Relaxed structures: Pnna SnWO4(110) on P213 OsSi(110)

1 cell of SnWO4(110) on 2 of OsSi(110), with [001] along [001]; the film is strained by +3.8% and −4.7% in the plane and +1.3% along its normal. The learned potential PET-MAD placed the film on the substrate, for up to three pairs of terminations. DFT then relaxed up to 6 Å on each side of the interface, with the rest of the substrate held and the rest of the film rigid, and the same atoms of each slab alone.

The interface (72 O, 56 Os, 56 Si, 18 Sn and 18 W atoms), relaxed in r2SCAN+rVV10:
220
Lattice="4.7442 0 0 0 13.4185 0 0 0 60.48" pbc="T T F"
Si 2.862 3.384 6.781
Si 2.862 10.093 6.781
Os 0.561 2.669 7.342
Os 0.561 9.379 7.342
Si 1.909 0.673 7.408
Si 1.909 7.383 7.408
Os 4.227 0.17 8.116
Os 4.227 6.879 8.116
Os 1.896 5.117 8.156
Os 1.896 11.826 8.156
Si 4.352 4.556 8.74
Si 4.352 11.265 8.74
Os 2.951 2.534 9.019
Os 2.951 9.243 9.019
Si 0.427 1.802 9.558
Si 0.427 8.512 9.558
Si 2.807 6.692 10.023
Si 2.807 13.401 10.023
Si 1.981 3.993 10.637
Os 0.571 5.882 10.62
Si 1.981 10.702 10.637
Os 0.571 12.591 10.62
Os 1.798 1.683 11.478
Os 4.165 3.368 11.466
Os 1.798 8.392 11.478
Os 4.165 10.077 11.466
Si 4.335 1.099 12.288
Os 2.966 5.872 12.288
Si 4.335 7.808 12.288
Os 2.966 12.581 12.288
Si 0.409 5.032 12.867
Si 0.409 11.741 12.867
Si 2.781 3.355 13.388
Si 2.781 10.064 13.388
Si 1.963 0.578 13.966
Os 0.594 2.515 13.966
Si 1.963 7.287 13.966
Os 0.594 9.224 13.966
Os 4.15 0 14.806
Os 1.778 5.032 14.803
Os 4.15 6.709 14.806
Os 1.778 11.741 14.803
Os 2.966 2.517 15.643
Si 4.335 4.454 15.643
Os 2.966 9.226 15.643
Si 4.335 11.163 15.643
Si 0.409 1.677 16.221
Si 0.409 8.387 16.221
Si 2.781 0 16.742
Si 2.781 6.709 16.742
Si 1.963 3.933 17.32
Os 0.594 5.869 17.32
Si 1.963 10.642 17.32
Os 0.594 12.579 17.32
Os 1.778 1.677 18.158
Os 4.15 3.355 18.16
Os 1.778 8.387 18.158
Os 4.15 10.064 18.16
Si 4.335 1.099 18.998
Os 2.966 5.872 18.998
Si 4.335 7.808 18.998
Os 2.966 12.581 18.998
Si 0.409 5.032 19.576
Si 0.409 11.741 19.576
Si 2.781 3.355 20.097
Si 2.781 10.064 20.097
Si 1.963 0.578 20.675
Os 0.594 2.515 20.675
Si 1.963 7.287 20.675
Os 0.594 9.224 20.675
Os 4.15 0 21.515
Os 1.778 5.032 21.512
Os 4.15 6.709 21.515
Os 1.778 11.741 21.512
Os 2.966 2.517 22.352
Si 4.335 4.454 22.352
Os 2.966 9.226 22.352
Si 4.335 11.163 22.352
Si 0.409 1.677 22.93
Si 0.409 8.387 22.93
Si 2.781 0 23.452
Si 2.781 6.709 23.452
Si 1.963 3.933 24.03
Os 0.594 5.869 24.03
Si 1.963 10.642 24.03
Os 0.594 12.579 24.03
Os 1.801 1.671 24.835
Os 4.189 3.349 24.832
Os 1.771 8.387 24.884
Os 4.146 10.066 24.882
Si 4.368 1.059 25.701
Os 2.953 5.856 25.665
Si 4.33 7.79 25.74
Os 2.95 12.585 25.695
Si 0.421 5.049 26.294
Si 0.403 11.749 26.338
Si 2.83 3.362 26.723
Si 2.767 9.985 26.812
Os 0.676 2.469 27.325
Si 1.926 7.264 27.418
Os 0.526 9.216 27.425
Si 2.028 0.514 27.521
Os 1.848 4.952 28.204
Os 4.162 6.714 28.191
Os 1.86 11.649 28.196
Os 4.27 13.301 28.171
Si 4.405 4.45 28.884
Os 3.096 2.505 28.988
Os 2.864 9.244 29.089
Si 4.379 11.203 29.338
Si 0.405 1.538 29.544
Si 0.221 8.326 29.706
Sn 2.394 6.601 30.32
O 1.68 1.954 30.519
O 0.035 11.118 31.001
O 2.342 9.876 31.054
W 3.03 3.323 31.331
O 0.203 8.449 31.382
O 3.89 4.893 31.55
O 4.099 2.227 32.21
W 0.997 10.026 32.186
O 1.635 3.616 32.56
O 1.532 0.992 33.019
Sn 0.581 5.891 33.119
Sn 3.082 12.986 33.178
O 1.565 11.402 33.33
O 1.88 8.655 33.469
W 0.727 2.391 33.821
O 4.311 9.668 33.779
O 4.612 4.13 34.237
O 3.852 6.944 34.28
O 4.131 1.347 34.571
W 3.167 8.63 34.718
O 1.8 2.435 35.256
O 2.379 13.13 35.293
Sn 0.889 11.546 35.539
Sn 3.206 4.834 35.709
O 2.412 10.067 35.791
O 1.937 7.42 35.971
W 3.125 1.156 36.287
O 4.262 8.403 36.527
O 3.891 2.86 36.749
O 0.01 5.713 36.871
O 4.378 0.166 37.119
W 0.76 7.357 37.326
O 1.949 1.174 37.659
O 1.545 11.947 37.832
Sn 3.019 10.333 38.007
Sn 0.647 3.55 38.145
O 1.543 8.784 38.361
O 1.97 6.155 38.508
W 0.782 13.331 38.831
O 4.393 7.155 39.071
O 0.02 1.62 39.295
O 3.9 4.47 39.419
O 4.277 12.339 39.664
W 3.145 6.112 39.868
O 1.953 13.35 40.21
O 2.363 10.703 40.375
Sn 0.891 9.094 40.552
Sn 3.263 2.31 40.689
O 2.364 7.543 40.901
O 1.937 4.91 41.052
W 3.125 12.089 41.374
O 4.262 5.917 41.614
O 3.891 0.374 41.836
O 0.01 3.226 41.958
O 4.378 11.098 42.207
W 0.76 4.87 42.413
O 1.949 12.107 42.747
O 1.545 9.461 42.919
Sn 3.019 7.847 43.094
Sn 0.647 1.064 43.232
O 1.543 6.298 43.448
O 1.97 3.668 43.596
W 0.782 10.845 43.918
O 4.393 4.669 44.158
O 0.02 12.553 44.383
O 3.9 1.983 44.506
O 4.277 9.853 44.751
W 3.145 3.625 44.956
O 1.953 10.863 45.297
O 2.363 8.217 45.463
Sn 0.891 6.608 45.639
Sn 3.263 13.242 45.776
O 2.364 5.057 45.988
O 1.937 2.424 46.139
W 3.125 9.602 46.461
O 4.262 3.431 46.701
O 3.891 11.306 46.923
O 0.01 0.74 47.045
O 4.378 8.612 47.294
W 0.76 2.384 47.5
O 1.929 9.637 47.809
O 1.607 6.963 47.927
Sn 3.031 5.374 48.261
Sn 0.634 11.773 48.417
O 1.535 3.788 48.541
O 2.007 1.123 48.666
W 0.792 8.253 49.014
O 4.374 2.219 49.275
O 4.713 9.958 49.538
O 4.341 7.191 49.729
O 4.052 12.969 49.736
W 3.171 1.093 49.992
O 2.039 8.352 50.322
O 2.286 5.612 50.396
Sn 0.767 4.226 50.625
Sn 3.222 10.109 51.144
O 1.949 13.172 51.114
O 2.309 2.432 51.154
W 3.157 6.812 51.728
O 4.256 1.141 52.007
O 3.95 8.451 52.068
O 4.421 5.66 52.157
W 0.953 0.136 52.531
Sn 3.186 2.756 53.037
O 2.038 6.635 52.999
O 0.405 12.075 53.206
O 1.881 1.106 53.721

The strained slab of Pnna SnWO4(110) alone (72 O, 18 Sn and 18 W atoms), relaxed in r2SCAN+rVV10:
108
Lattice="4.7442 0 0 0 13.4185 0 0 0 38.4" pbc="T T F"
O 2.567 3.747 7.397
Sn 3.18 7.882 7.827
O 4.606 10.983 8.446
O 2.233 9.609 8.549
W 3.282 3.983 8.925
O 3.909 5.71 8.914
O 4.727 8.266 9.09
O 4.46 2.657 9.202
W 0.791 10.061 9.54
O 1.968 3.814 10.143
O 1.529 1.144 10.192
Sn 0.69 6.544 10.301
Sn 2.993 13.086 10.429
O 1.503 11.416 10.628
O 1.752 8.629 10.986
W 0.714 2.518 11.074
O 4.202 9.813 11.135
O 4.535 4.179 11.377
O 3.915 7.096 11.621
O 4.105 1.468 11.794
W 3.132 8.735 12.118
O 1.753 2.491 12.547
O 2.369 13.225 12.575
Sn 3.235 4.931 12.899
Sn 0.869 11.668 12.855
O 2.373 10.168 13.164
O 1.967 7.474 13.314
W 3.115 1.252 13.588
O 4.252 8.499 13.828
O 3.881 2.956 14.05
O 0 5.808 14.172
O 4.368 0.262 14.421
W 0.75 7.452 14.627
O 1.939 1.27 14.961
O 1.535 12.043 15.134
Sn 3.009 10.429 15.308
Sn 0.637 3.646 15.446
O 1.533 8.88 15.662
O 1.96 6.25 15.81
W 0.772 0.008 16.132
O 4.383 7.251 16.372
O 0.01 1.716 16.597
O 3.89 4.565 16.72
O 4.267 12.434 16.965
W 3.135 6.207 17.17
O 1.943 0.027 17.512
O 2.353 10.799 17.677
Sn 0.881 9.19 17.853
Sn 3.253 2.406 17.99
O 2.354 7.639 18.202
O 1.927 5.005 18.353
W 3.115 12.184 18.676
O 4.252 6.013 18.916
O 3.881 0.469 19.138
O 0 3.322 19.259
O 4.368 11.194 19.508
W 0.75 4.966 19.714
O 1.939 12.202 20.048
O 1.535 9.556 20.221
Sn 3.009 7.943 20.395
Sn 0.637 1.16 20.534
O 1.533 6.394 20.749
O 1.96 3.764 20.897
W 0.772 10.941 21.22
O 4.383 4.765 21.459
O 0.01 12.648 21.684
O 3.89 2.079 21.807
O 4.267 9.948 22.052
W 3.135 3.721 22.257
O 1.943 10.959 22.599
O 2.353 8.312 22.764
Sn 0.881 6.703 22.941
Sn 3.253 13.338 23.078
O 2.354 5.152 23.289
O 1.927 2.519 23.44
W 3.115 9.698 23.763
O 4.252 3.527 24.003
O 3.881 11.402 24.225
O 0 0.836 24.347
O 4.368 8.708 24.595
W 0.75 2.48 24.802
O 1.919 9.732 25.11
O 1.597 7.059 25.229
Sn 3.022 5.47 25.562
Sn 0.624 11.868 25.719
O 1.525 3.883 25.843
O 1.997 1.219 25.968
W 0.782 8.349 26.315
O 4.364 2.315 26.576
O 4.703 10.054 26.839
O 4.331 7.286 27.031
O 4.042 13.065 27.037
W 3.161 1.188 27.293
O 2.029 8.447 27.624
O 2.276 5.708 27.697
Sn 0.757 4.322 27.927
Sn 3.212 10.205 28.446
O 1.939 13.267 28.416
O 2.299 2.528 28.456
W 3.147 6.907 29.029
O 4.247 1.236 29.308
O 3.941 8.547 29.369
O 4.411 5.755 29.459
W 0.943 0.231 29.832
Sn 3.176 2.852 30.338
O 2.028 6.731 30.3
O 0.395 12.171 30.508
O 1.871 1.202 31.023

The interface (72 O, 56 Os, 56 Si, 18 Sn and 18 W atoms), relaxed in r2SCAN+rVV10:
220
Lattice="4.7442 0 0 0 13.4185 0 0 0 61.44" pbc="T T F"
Si 2.862 3.384 6.657
Si 2.862 10.093 6.657
Os 0.561 2.669 7.218
Os 0.561 9.379 7.218
Si 1.909 0.673 7.284
Si 1.909 7.383 7.284
Os 4.227 0.17 7.992
Os 1.896 5.117 8.032
Os 4.227 6.879 7.992
Os 1.896 11.826 8.032
Si 4.352 4.556 8.616
Si 4.352 11.265 8.616
Os 2.951 2.534 8.895
Os 2.951 9.243 8.895
Si 0.427 1.802 9.434
Si 0.427 8.512 9.434
Si 2.807 6.692 9.899
Si 2.807 13.401 9.899
Si 1.981 3.993 10.513
Os 0.571 5.882 10.496
Si 1.981 10.702 10.513
Os 0.571 12.591 10.496
Os 4.165 3.368 11.342
Os 4.165 10.077 11.342
Os 1.798 1.683 11.354
Os 1.798 8.392 11.354
Si 4.335 1.099 12.165
Os 2.966 5.872 12.165
Si 4.335 7.808 12.165
Os 2.966 12.581 12.165
Si 0.409 5.032 12.743
Si 0.409 11.741 12.743
Si 2.781 3.355 13.264
Si 2.781 10.064 13.264
Si 1.963 0.578 13.842
Os 0.594 2.515 13.842
Si 1.963 7.287 13.842
Os 0.594 9.224 13.842
Os 4.15 0 14.682
Os 1.778 5.032 14.679
Os 4.15 6.709 14.682
Os 1.778 11.741 14.679
Os 2.966 2.517 15.519
Si 4.335 4.454 15.519
Os 2.966 9.226 15.519
Si 4.335 11.163 15.519
Si 0.409 1.677 16.097
Si 0.409 8.387 16.097
Si 2.781 0 16.618
Si 2.781 6.709 16.618
Si 1.963 3.933 17.196
Os 0.594 5.869 17.196
Si 1.963 10.642 17.196
Os 0.594 12.579 17.196
Os 1.778 1.677 18.034
Os 4.15 3.355 18.036
Os 1.778 8.387 18.034
Os 4.15 10.064 18.036
Si 4.335 1.099 18.874
Os 2.966 5.872 18.874
Si 4.335 7.808 18.874
Os 2.966 12.581 18.874
Si 0.409 5.032 19.452
Si 0.409 11.741 19.452
Si 2.781 3.355 19.973
Si 2.781 10.064 19.973
Si 1.963 0.578 20.551
Os 0.594 2.515 20.551
Si 1.963 7.287 20.551
Os 0.594 9.224 20.551
Os 4.15 0 21.391
Os 1.778 5.032 21.389
Os 4.15 6.709 21.391
Os 1.778 11.741 21.389
Os 2.966 2.517 22.228
Si 4.335 4.454 22.228
Os 2.966 9.226 22.228
Si 4.335 11.163 22.228
Si 0.409 1.677 22.806
Si 0.409 8.387 22.806
Si 2.781 0 23.328
Si 2.781 6.709 23.328
Si 1.963 3.933 23.906
Os 0.594 5.869 23.906
Si 1.963 10.642 23.906
Os 0.594 12.579 23.906
Os 1.803 1.666 24.703
Os 4.168 3.352 24.692
Os 1.791 8.378 24.747
Os 4.165 10.057 24.749
Si 4.36 1.037 25.542
Os 2.952 5.853 25.591
Si 4.347 7.756 25.59
Os 2.942 12.585 25.575
Si 0.419 4.998 26.204
Si 0.404 11.733 26.191
Si 2.839 3.195 26.632
Si 2.782 9.904 26.652
Os 0.599 2.472 27.144
Os 0.552 9.116 27.296
Si 1.975 7.169 27.427
Si 1.968 0.491 27.501
Os 1.888 11.579 28.017
Os 4.277 13.304 27.979
Os 1.878 4.829 28.09
Os 4.224 6.57 28.148
Os 2.939 2.357 28.83
Si 4.364 4.249 28.849
Os 2.945 9.101 28.892
Si 4.394 11.167 29.043
Si 0.534 1.639 29.439
Si 0.379 8.221 29.575
Sn 2.548 6.36 30.363
O 2.437 9.956 30.656
O 0.08 11.207 30.688
O 0.367 8.593 31.189
W 1.163 10.219 31.854
O 2.001 1.596 32.263
Sn 3.313 13.282 32.596
O 1.826 11.717 32.839
O 0.639 4.136 32.871
O 2.083 8.972 33.168
O 4.495 10.125 33.355
W 1.15 2.595 33.471
O 4.235 7.406 33.844
O 4.469 1.612 34.028
W 3.463 8.99 34.293
O 2.626 0.132 34.738
O 2.21 2.868 34.879
Sn 3.542 5.716 34.868
Sn 1.218 11.91 35.08
O 2.696 10.367 35.443
O 2.408 7.594 35.612
W 3.489 1.494 35.868
O 4.732 8.813 35.998
O 4.345 3.055 36.263
O 0.27 6.083 36.353
O 4.665 0.372 36.636
W 1.085 7.693 36.884
O 2.282 1.482 37.201
O 1.878 12.255 37.374
Sn 3.353 10.641 37.548
Sn 0.981 3.858 37.687
O 1.876 9.092 37.902
O 2.303 6.463 38.05
W 1.116 0.221 38.373
O 4.727 7.463 38.612
O 0.353 1.928 38.837
O 4.234 4.778 38.96
O 4.611 12.647 39.205
W 3.478 6.42 39.41
O 2.286 0.239 39.752
O 2.697 11.011 39.917
Sn 1.224 9.402 40.093
Sn 3.597 2.618 40.23
O 2.698 7.851 40.442
O 2.27 5.218 40.593
W 3.458 12.397 40.916
O 4.596 6.225 41.156
O 4.225 0.682 41.378
O 0.343 3.534 41.5
O 4.712 11.407 41.748
W 1.093 5.179 41.955
O 2.282 12.415 42.288
O 1.878 9.769 42.461
Sn 3.353 8.155 42.635
Sn 0.981 1.372 42.774
O 1.876 6.606 42.989
O 2.303 3.977 43.137
W 1.116 11.153 43.46
O 4.727 4.977 43.699
O 0.353 12.861 43.924
O 4.234 2.292 44.047
O 4.611 10.161 44.293
W 3.478 3.933 44.497
O 2.286 11.171 44.839
O 2.697 8.525 45.004
Sn 1.224 6.916 45.181
Sn 3.597 0.132 45.318
O 2.698 5.365 45.53
O 2.27 2.732 45.681
W 3.458 9.91 46.003
O 4.596 3.739 46.243
O 4.225 11.614 46.465
O 0.343 1.048 46.587
O 4.712 8.92 46.835
W 1.093 2.692 47.042
O 2.282 9.928 47.375
O 1.878 7.283 47.548
Sn 3.353 5.669 47.723
Sn 0.981 12.305 47.861
O 1.876 4.12 48.077
O 2.303 1.49 48.224
W 1.126 8.636 48.577
O 4.684 2.552 48.797
O 0.36 10.36 49.07
O 4.357 13.286 49.211
O 4.66 7.591 49.375
W 3.493 1.447 49.551
O 2.35 8.671 49.89
O 2.673 6.013 50.045
Sn 1.209 4.47 50.342
O 2.206 0.057 50.504
Sn 3.678 10.71 50.64
O 2.624 2.742 50.712
W 3.5 7.316 51.149
O 4.481 1.31 51.422
O 4.295 8.92 51.569
W 1.035 0.123 51.831
O 4.674 6.169 51.903
O 0.39 11.913 52.083
O 1.813 4.549 52.532
O 2.303 7.38 52.494
Sn 3.142 2.928 52.875
O 1.85 0.828 53.221
W 0.927 5.824 53.737
O 0.083 7.425 54.165
O 4.709 4.66 54.549
Sn 2.955 8.191 54.487
O 2.309 6.172 54.834

The strained slab of Pnna SnWO4(110) alone (72 O, 18 Sn and 18 W atoms), relaxed in r2SCAN+rVV10:
108
Lattice="4.7442 0 0 0 13.4185 0 0 0 38.4" pbc="T T F"
O 2.209 10.302 7.095
Sn 2.863 8.3 7.436
O 4.612 11.821 7.45
O 4.729 9.046 7.779
W 0.841 10.637 8.221
O 1.775 2.289 8.721
Sn 3.058 0.14 9.04
O 2.248 9.081 9.436
O 1.774 11.901 9.407
O 0.3 4.569 9.894
O 4.624 10.286 10.047
W 0.97 2.946 10.133
O 4.226 7.535 10.36
O 4.45 1.697 10.503
W 3.44 9.123 10.796
O 2.563 0.312 11.209
Sn 3.614 5.745 11.322
O 2.195 3.013 11.417
Sn 1.132 12.008 11.543
O 2.613 10.483 11.886
O 2.299 7.837 12.042
W 3.448 1.603 12.357
O 4.613 8.916 12.562
O 4.372 3.168 12.668
O 0.293 6.178 12.833
O 4.615 0.492 13.135
W 1.057 7.817 13.362
O 2.247 1.608 13.693
O 1.844 12.381 13.866
Sn 3.318 10.767 14.04
Sn 0.946 3.984 14.178
O 1.842 9.218 14.394
O 2.268 6.589 14.542
W 1.081 0.347 14.864
O 4.692 7.589 15.104
O 0.319 2.054 15.329
O 4.199 4.904 15.452
O 4.576 12.773 15.697
W 3.444 6.545 15.902
O 2.252 0.365 16.244
O 2.662 11.137 16.409
Sn 1.19 9.528 16.585
Sn 3.562 2.744 16.722
O 2.663 7.977 16.934
O 2.236 5.344 17.085
W 3.424 12.523 17.408
O 4.561 6.351 17.648
O 4.19 0.808 17.87
O 0.309 3.66 17.991
O 4.677 11.533 18.24
W 1.058 5.304 18.446
O 2.247 12.54 18.78
O 1.844 9.895 18.953
Sn 3.318 8.281 19.127
Sn 0.946 1.498 19.266
O 1.842 6.732 19.481
O 2.268 4.102 19.629
W 1.081 11.279 19.952
O 4.692 5.103 20.191
O 0.319 12.987 20.416
O 4.199 2.417 20.539
O 4.576 10.287 20.784
W 3.444 4.059 20.989
O 2.252 11.297 21.331
O 2.662 8.651 21.496
Sn 1.19 7.042 21.673
Sn 3.562 0.258 21.81
O 2.663 5.491 22.021
O 2.236 2.857 22.172
W 3.424 10.036 22.495
O 4.561 3.865 22.735
O 4.19 11.74 22.957
O 0.309 1.174 23.079
O 4.677 9.046 23.327
W 1.058 2.818 23.534
O 2.247 10.054 23.867
O 1.844 7.409 24.04
Sn 3.318 5.795 24.215
Sn 0.946 12.43 24.353
O 1.842 4.246 24.569
O 2.268 1.616 24.716
W 1.091 8.761 25.069
O 4.649 2.678 25.289
O 0.325 10.486 25.562
O 4.323 13.412 25.703
O 4.626 7.717 25.867
W 3.458 1.573 26.043
O 2.316 8.796 26.382
O 2.638 6.139 26.537
Sn 1.174 4.596 26.834
O 2.171 0.182 26.995
Sn 3.644 10.835 27.132
O 2.589 2.868 27.203
W 3.466 7.442 27.641
O 4.447 1.436 27.914
O 4.26 9.046 28.061
W 1 0.249 28.323
O 4.64 6.295 28.395
O 0.355 12.039 28.575
O 1.778 4.675 29.024
O 2.268 7.506 28.986
Sn 3.107 3.054 29.367
O 1.815 0.954 29.713
W 0.893 5.95 30.229
O 0.048 7.551 30.657
O 4.674 4.786 31.041
Sn 2.92 8.317 30.979
O 2.274 6.298 31.326

The interface (72 O, 56 Os, 56 Si, 18 Sn and 18 W atoms), relaxed in r2SCAN+rVV10:
220
Lattice="4.7442 0 0 0 13.4185 0 0 0 64" pbc="T T F"
Si 2.862 3.384 7.662
Si 2.862 10.093 7.662
Os 0.561 2.669 8.224
Os 0.561 9.379 8.224
Si 1.909 0.673 8.289
Si 1.909 7.383 8.289
Os 4.227 0.17 8.998
Os 1.896 5.117 9.037
Os 4.227 6.879 8.998
Os 1.896 11.826 9.037
Si 4.352 4.556 9.622
Si 4.352 11.265 9.622
Os 2.951 2.534 9.9
Os 2.951 9.243 9.9
Si 0.427 1.802 10.44
Si 0.427 8.512 10.44
Si 2.807 6.692 10.904
Si 2.807 13.401 10.904
Si 1.981 3.993 11.519
Os 0.571 5.882 11.502
Si 1.981 10.702 11.519
Os 0.571 12.591 11.502
Os 4.165 3.368 12.348
Os 4.165 10.077 12.348
Os 1.798 1.683 12.36
Os 1.798 8.392 12.36
Si 4.335 1.099 13.17
Os 2.966 5.872 13.17
Si 4.335 7.808 13.17
Os 2.966 12.581 13.17
Si 0.409 5.032 13.748
Si 0.409 11.741 13.748
Si 2.781 3.355 14.269
Si 2.781 10.064 14.269
Si 1.963 0.578 14.847
Os 0.594 2.515 14.847
Si 1.963 7.287 14.847
Os 0.594 9.224 14.847
Os 4.15 0 15.687
Os 1.778 5.032 15.685
Os 4.15 6.709 15.687
Os 1.778 11.741 15.685
Os 2.966 2.517 16.525
Si 4.335 4.454 16.525
Os 2.966 9.226 16.525
Si 4.335 11.163 16.525
Si 0.409 1.677 17.103
Si 0.409 8.387 17.103
Si 2.781 0 17.624
Si 2.781 6.709 17.624
Si 1.963 3.933 18.202
Os 0.594 5.869 18.202
Si 1.963 10.642 18.202
Os 0.594 12.579 18.202
Os 1.778 1.677 19.039
Os 4.15 3.355 19.042
Os 1.778 8.387 19.039
Os 4.15 10.064 19.042
Si 4.335 1.099 19.879
Os 2.966 5.872 19.879
Si 4.335 7.808 19.879
Os 2.966 12.581 19.879
Si 0.409 5.032 20.457
Si 0.409 11.741 20.457
Si 2.781 3.355 20.979
Si 2.781 10.064 20.979
Si 1.963 0.578 21.557
Os 0.594 2.515 21.557
Si 1.963 7.287 21.557
Os 0.594 9.224 21.557
Os 4.15 0 22.396
Os 1.778 5.032 22.394
Os 4.15 6.709 22.396
Os 1.778 11.741 22.394
Os 2.966 2.517 23.234
Si 4.335 4.454 23.234
Os 2.966 9.226 23.234
Si 4.335 11.163 23.234
Si 0.409 1.677 23.812
Si 0.409 8.387 23.812
Si 2.781 0 24.333
Si 2.781 6.709 24.333
Si 1.963 3.933 24.911
Os 0.594 5.869 24.911
Si 1.963 10.642 24.911
Os 0.594 12.579 24.911
Os 1.794 1.673 25.718
Os 4.168 3.368 25.724
Os 1.792 8.376 25.723
Os 4.167 10.049 25.737
Si 4.342 1.064 26.518
Os 2.927 5.86 26.603
Si 4.369 7.759 26.612
Os 2.957 12.587 26.599
Si 0.408 5.08 27.204
Si 0.393 11.717 27.217
Si 2.775 3.317 27.62
Si 2.908 9.982 27.731
Os 0.567 2.47 28.165
Os 0.679 9.22 28.213
Si 1.978 0.533 28.351
Si 1.988 7.197 28.522
Os 4.26 6.637 29.039
Os 1.81 4.85 29.112
Os 1.865 11.66 29.073
Os 4.239 13.368 29.106
Si 4.209 4.416 29.897
Os 2.787 2.309 29.964
Os 3.048 9.235 30.024
Si 0.35 1.847 30.442
Si 0.495 8.348 30.408
Si 4.062 11.424 30.504
O 0.965 11.431 30.933
W 1.899 13.335 31.11
O 2.881 1.402 31.845
O 3.294 11.974 31.972
Sn 2.245 9.994 32.497
O 0.96 13.098 32.819
O 0.4 10.458 33.122
Sn 4.503 2.235 33.246
O 0.669 4.313 33.587
O 3.043 5.655 33.659
W 4.504 12.066 33.883
O 3.646 0.262 34.243
O 2.886 2.903 34.312
O 2.957 10.917 34.303
W 2.051 4.667 34.644
O 1.416 9.138 35.235
O 0.675 11.869 35.377
Sn 2.114 1.157 35.518
Sn 4.671 7.681 35.544
O 1.313 6.042 35.781
O 0.989 3.256 36.039
W 2.111 10.549 36.249
O 3.296 4.425 36.396
O 2.921 12.168 36.66
O 3.659 1.683 36.818
O 3.366 9.474 37.012
W 4.433 3.338 37.274
O 0.914 10.534 37.598
O 0.51 7.889 37.771
Sn 1.984 6.275 37.946
Sn 4.356 12.911 38.084
O 0.508 4.726 38.3
O 0.935 2.096 38.447
W 4.492 9.273 38.77
O 3.358 3.097 39.01
O 3.729 10.981 39.234
O 2.865 0.411 39.358
O 3.243 8.28 39.603
W 2.11 2.053 39.807
O 0.918 9.291 40.149
O 1.329 6.645 40.314
Sn 4.6 5.035 40.491
Sn 2.229 11.67 40.628
O 1.329 3.485 40.84
O 0.902 0.851 40.991
W 2.09 8.03 41.313
O 3.227 1.859 41.553
O 2.856 9.734 41.775
O 3.719 12.586 41.897
O 3.343 7.04 42.146
W 4.469 0.812 42.352
O 0.914 8.048 42.686
O 0.51 5.402 42.858
Sn 1.984 3.789 43.033
Sn 4.356 10.424 43.171
O 0.508 2.24 43.387
O 0.935 13.029 43.535
W 4.492 6.787 43.857
O 3.358 0.611 44.097
O 3.729 8.494 44.322
O 2.865 11.344 44.445
O 3.243 5.794 44.69
W 2.11 12.985 44.895
O 0.918 6.805 45.236
O 1.329 4.159 45.402
Sn 4.6 2.549 45.578
Sn 2.229 9.184 45.715
O 1.329 0.998 45.927
O 0.902 11.784 46.078
W 2.09 5.544 46.401
O 3.227 12.791 46.64
O 2.856 7.248 46.862
O 3.719 10.1 46.984
O 3.343 4.554 47.233
W 4.469 11.745 47.439
O 0.914 5.562 47.773
O 0.51 2.916 47.946
Sn 1.984 1.302 48.12
Sn 4.356 7.938 48.258
O 0.508 13.172 48.474
O 0.935 10.542 48.622
W 4.481 4.27 48.967
O 3.349 11.554 49.2
O 3.735 6.033 49.407
O 2.894 8.866 49.547
O 3.229 3.277 49.73
W 2.125 10.458 49.953
O 0.934 4.319 50.293
O 1.329 1.564 50.397
Sn 4.632 0.077 50.615
Sn 2.192 6.436 50.81
O 0.743 9.218 51.005
O 1.408 11.883 51.066
W 2.098 2.904 51.579
O 3.136 10.228 51.84
O 2.878 4.706 51.975
O 3.662 7.436 52.178
O 3.31 1.885 52.27
W 4.514 9.101 52.498
O 0.884 2.977 52.806
Sn 2.223 11.763 53.081
Sn 4.456 5.388 53.206
O 0.667 10.43 53.393
O 0.959 7.824 53.528
O 3.403 9.156 54.301
O 3.081 6.199 54.735
W 2.297 7.81 54.765
O 1.639 8.112 56.308
